Relaxed crystal structures

KCoMn2O6 (C2/m), relaxed in r2SCAN+U:
{"group": "C2/m", "cell": {"a": 4.904, "b": 8.51, "c": 6.664, "beta": 105.82}, "sites": [["K", "2c", 0, 0, 0.5], ["Co", "2b", 0, 0.5, 0], ["Mn", "4g", 0, 0.167, 0], ["O", "4i", 0.2204, 0, 0.1532], ["O", "8j", 0.2244, 0.3327, 0.153]]}

CsCoMn2O6 (C2/m), relaxed in r2SCAN+U:
{"group": "C2/m", "cell": {"a": 4.913, "b": 8.527, "c": 7.362, "beta": 104.74}, "sites": [["Cs", "2c", 0, 0, 0.5], ["Co", "2b", 0, 0.5, 0], ["Mn", "4g", 0, 0.1668, 0], ["O", "4i", 0.2171, 0, 0.1377], ["O", "8j", 0.2196, 0.3322, 0.1374]]}
